Relaxed surfaces of TaSc4N5 (C2/m)

Miller indices refer to the conventional cell with roughly a = 10.4 Å, b = 3.1 Å, c = 7.7 Å, beta = 119.5°. A slab's termination, or an adsorbate's site, needn't be the most stable one. Unless it was free, the lattice is the bulk crystal's, which may come from another functional.

A (31-2) slab with O added as an adsorbate (20 N, 1 O, 16 Sc and 4 Ta atoms), relaxed in r2SCAN with the first 20 atoms held:
41
Lattice="7.0384 0 0 -0.0086 7.053 0 0 0 21.6798" pbc="T T F"
N 2.013 0.687 6.239
N 3.507 3.525 6.223
N 0.661 5.055 6.238
N 5.008 6.385 6.25
Sc 4.228 1.419 6.294
N 6.354 2.046 6.281
Sc 1.407 2.818 6.288
Sc 5.617 4.234 6.315
Sc 2.804 5.644 6.293
Ta 0.004 0 6.449
N 0 0.027 8.416
N 4.264 1.409 8.444
N 1.363 2.805 8.439
N 2.81 5.64 8.435
Sc 2.155 0.712 8.5
Ta 6.311 2.18 8.535
Sc 3.5 3.521 8.473
N 5.623 4.211 8.457
Sc 0.71 4.899 8.507
Sc 4.898 6.309 8.511
Sc 7.015 0.004 10.716
N 2.114 0.685 10.743
Sc 4.234 1.346 10.735
N 6.326 2.134 10.745
Sc 1.432 2.802 10.734
N 3.583 3.519 10.741
Ta 5.628 4.19 10.672
N 0.647 4.905 10.735
Sc 2.828 5.637 10.732
N 4.942 6.272 10.675
N 5.609 4.291 12.828
Sc 2.102 0.688 12.927
N 4.246 1.342 12.943
Sc 6.343 2.104 12.895
N 1.41 2.813 12.933
Sc 3.521 3.509 12.925
Sc 0.704 4.931 12.912
N 2.86 5.641 12.92
N 6.978 7.021 12.922
Ta 4.92 6.35 13.29
O 4.938 6.271 15.026

A (31-2) slab (20 N, 16 Sc and 4 Ta atoms), relaxed in r2SCAN with the first 20 atoms held:
40
Lattice="7.0384 0 0 -0.0086 7.053 0 0 0 21.6798" pbc="T T F"
N 2.013 0.687 6.239
N 3.507 3.525 6.223
N 0.661 5.055 6.238
N 5.008 6.385 6.25
Sc 4.228 1.419 6.294
N 6.354 2.046 6.281
Sc 1.407 2.818 6.288
Sc 5.617 4.234 6.315
Sc 2.804 5.644 6.293
Ta 0.004 0 6.449
N 0 0.027 8.416
N 4.264 1.409 8.444
N 1.363 2.805 8.439
N 2.81 5.64 8.435
Sc 2.155 0.712 8.5
Ta 6.311 2.18 8.535
Sc 3.5 3.521 8.473
N 5.623 4.211 8.457
Sc 0.71 4.899 8.507
Sc 4.898 6.309 8.511
Ta 5.653 4.144 10.649
Sc 0.028 0.014 10.672
N 2.115 0.684 10.745
Sc 4.214 1.423 10.675
N 6.34 2.113 10.725
Sc 1.426 2.802 10.71
N 3.563 3.519 10.741
N 0.66 4.915 10.737
Sc 2.77 5.612 10.682
N 4.925 6.297 10.765
Ta 4.921 6.322 12.733
Sc 2.12 0.678 12.888
N 4.265 1.265 12.944
Sc 6.346 2.09 12.867
Sc 3.519 3.505 12.894
N 5.611 4.273 12.903
Sc 0.697 4.902 12.888
N 2.913 5.635 12.944
N 6.947 6.989 12.931
N 1.418 2.797 12.958

A (31-2) slab (20 N, 16 Sc and 4 Ta atoms), relaxed in HSE06+D4 with the first 20 atoms held:
40
Lattice="7.0384 0 0 -0.0086 7.053 0 0 0 21.6798" pbc="T T F"
N 2.013 0.687 6.239
N 3.507 3.525 6.223
N 0.661 5.055 6.238
N 5.008 6.385 6.25
Sc 4.228 1.419 6.294
N 6.354 2.046 6.281
Sc 1.407 2.818 6.288
Sc 5.617 4.234 6.315
Sc 2.804 5.644 6.293
Ta 0.004 0 6.449
N 0 0.027 8.416
N 4.264 1.409 8.444
N 1.363 2.805 8.439
N 2.81 5.64 8.435
Sc 2.155 0.712 8.5
Ta 6.311 2.18 8.535
Sc 3.5 3.521 8.473
N 5.623 4.211 8.457
Sc 0.71 4.899 8.507
Sc 4.898 6.309 8.511
Sc 0.029 0.014 10.637
Sc 4.228 1.44 10.635
Ta 5.666 4.12 10.597
Sc 2.772 5.611 10.645
N 2.117 0.686 10.706
N 6.349 2.089 10.696
Sc 1.407 2.803 10.673
N 3.549 3.524 10.705
N 0.677 4.924 10.7
N 4.926 6.3 10.731
Ta 4.926 6.317 12.68
Sc 2.129 0.682 12.825
Sc 6.344 2.089 12.808
Sc 3.522 3.512 12.828
Sc 0.69 4.903 12.825
N 4.268 1.258 12.884
N 1.422 2.794 12.899
N 5.606 4.28 12.859
N 2.917 5.637 12.873
N 6.947 6.982 12.869

A (31-2) slab with O added as an adsorbate (20 N, 1 O, 16 Sc and 4 Ta atoms), relaxed in HSE06+D4 with the first 20 atoms held:
41
Lattice="7.0384 0 0 -0.0086 7.053 0 0 0 21.6798" pbc="T T F"
N 2.013 0.687 6.239
N 3.507 3.525 6.223
N 0.661 5.055 6.238
N 5.008 6.385 6.25
Sc 4.228 1.419 6.294
N 6.354 2.046 6.281
Sc 1.407 2.818 6.288
Sc 5.617 4.234 6.315
Sc 2.804 5.644 6.293
Ta 0.004 0 6.449
N 0 0.027 8.416
N 4.264 1.409 8.444
N 1.363 2.805 8.439
N 2.81 5.64 8.435
Sc 2.155 0.712 8.5
Ta 6.311 2.18 8.535
Sc 3.5 3.521 8.473
N 5.623 4.211 8.457
Sc 0.71 4.899 8.507
Sc 4.898 6.309 8.511
Ta 5.64 4.162 10.612
N 4.94 6.276 10.648
Sc 7.008 0.002 10.676
N 2.116 0.681 10.701
Sc 4.236 1.349 10.691
N 6.331 2.118 10.715
Sc 1.428 2.798 10.691
N 3.578 3.514 10.7
N 0.653 4.902 10.697
Sc 2.838 5.635 10.693
Sc 6.344 2.101 12.841
N 5.609 4.282 12.778
Sc 0.7 4.926 12.849
Sc 2.107 0.684 12.866
N 4.246 1.345 12.874
N 1.412 2.806 12.871
Sc 3.525 3.504 12.861
N 2.857 5.636 12.85
N 6.985 7.013 12.859
Ta 4.925 6.338 13.204
O 4.934 6.271 14.935
